Relaxed surfaces of CaZrSb2 (R-3m)

Miller indices refer to the conventional cell with roughly a = 4.3 Å, c = 22.1 Å. A slab's termination, or an adsorbate's site, needn't be the most stable one. Unless it was free, the lattice is the bulk crystal's, which may come from another functional.

A (10-14) slab (5 Ca, 10 Sb and 5 Zr atoms), relaxed in r2SCAN:
20
Lattice="4.2259 0 0 0 8.7952 0 0 0 27.3836" pbc="T T F"
Sb 0 5.056 7.372
Sb 0 0.288 7.619
Ca 2.113 2.685 7.588
Zr 2.113 7.023 7.85
Zr 0 0.386 10.624
Ca 0 4.736 10.604
Sb 2.113 7.086 10.644
Sb 2.113 2.416 10.726
Sb 0 0.307 13.593
Zr 2.113 2.367 13.692
Ca 2.113 6.765 13.692
Sb 0 4.427 13.79
Sb 2.113 2.318 16.658
Sb 2.113 6.443 16.74
Zr 0 4.348 16.76
Ca 0 8.793 16.78
Zr 2.113 6.507 19.533
Ca 2.113 2.049 19.796
Sb 0 4.446 19.765
Sb 0 8.474 20.011
